Relaxed point defects in VSbO4 (I41md)

Each is one defect in a periodic cell, named by the atoms that it adds and removes. Nearby atoms may have rearranged, and its site needn't be the most stable one. Unless it was free, the lattice is the bulk crystal's, which may come from another functional.

One O vacancy (O63Sb16V16, net moment 30 μB), relaxed in r2SCAN:
95
Lattice="6.5172 -6.5172 6.215 6.5172 6.5172 6.215 -6.5172 6.5172 6.215" pbc="T T T"
V 0 0.013 0.036
O 0 1.413 1.349
O 2.078 -0.014 3.022
Sb 0 0.099 3.134
O 3.246 -1.964 4.64
V 3.268 0.011 4.646
O 3.22 1.979 4.637
Sb 0 3.172 4.6
O -3.235 4.538 4.62
O 3.235 4.538 4.62
O 5.259 -3.206 6.137
Sb -3.254 3.264 6.145
Sb 3.254 3.264 6.145
O 5.262 3.279 6.144
O 1.947 0.037 6.184
O 4.544 0.008 6.186
V 6.517 0.01 6.22
V 0 6.48 6.206
O -1.286 3.304 6.255
O 1.286 3.304 6.255
O 3.212 -1.99 7.673
O 6.517 -1.303 7.72
Sb 3.254 0.009 7.68
O 3.286 2.002 7.704
O -3.289 4.514 7.701
O 3.289 4.514 7.701
Sb -3.244 6.511 7.685
Sb 3.244 6.511 7.685
O 0 7.8 7.74
V 6.517 -3.295 7.765
O 0 1.271 7.752
O 6.517 1.298 7.755
V 0 3.27 7.783
V 6.517 3.3 7.793
O 0 5.225 7.762
O 6.517 5.303 7.81
O 5.205 -3.256 9.138
O 7.83 -3.256 9.138
O 4.51 -0.017 9.237
Sb 6.517 -0.026 9.232
O 8.524 -0.017 9.237
O -1.978 6.526 9.247
Sb 0 6.525 9.245
O 1.978 6.526 9.247
O 4.439 6.503 9.237
V 3.269 -3.252 9.303
Sb 0 0.008 9.262
O 2.004 0.001 9.25
O -1.296 3.257 9.313
O 1.296 3.257 9.313
V 3.268 3.26 9.328
O 5.229 3.251 9.312
O 7.806 3.251 9.312
V 9.767 3.26 9.328
O 6.517 -1.307 10.773
O 6.517 1.221 10.798
O 0 1.259 10.823
Sb 6.517 3.23 10.81
Sb 0 3.273 10.797
O 0 5.273 10.803
O 0 7.78 10.812
Sb 0 9.779 10.803
V 3.258 -0.004 10.874
V 9.777 -0.004 10.874
O 3.255 1.96 10.859
O 9.779 1.96 10.859
O 3.271 4.553 10.855
O 6.517 5.204 10.879
V 3.249 6.528 10.861
O 3.297 8.496 10.852
Sb 3.266 3.262 12.344
Sb 9.769 3.262 12.344
O 1.968 -0.008 12.409
O 4.552 -0.02 12.399
O 8.483 -0.02 12.399
O 11.067 -0.008 12.409
O 5.262 3.215 12.37
O 7.772 3.215 12.37
O 1.258 3.311 12.352
O 1.973 6.526 12.401
O 4.571 6.554 12.399
O 1.255 9.796 12.359
V 6.517 6.439 12.477
O 3.277 2.009 13.899
O 9.757 2.009 13.899
O 3.305 4.527 13.888
Sb 3.263 6.526 13.895
O 3.231 8.519 13.919
V 6.517 3.234 13.993
O 6.517 5.206 13.99
V 3.248 3.265 15.518
O 5.221 3.25 15.526
O 7.814 3.25 15.526
O 4.513 6.518 15.465
O 6.517 5.269 17.028
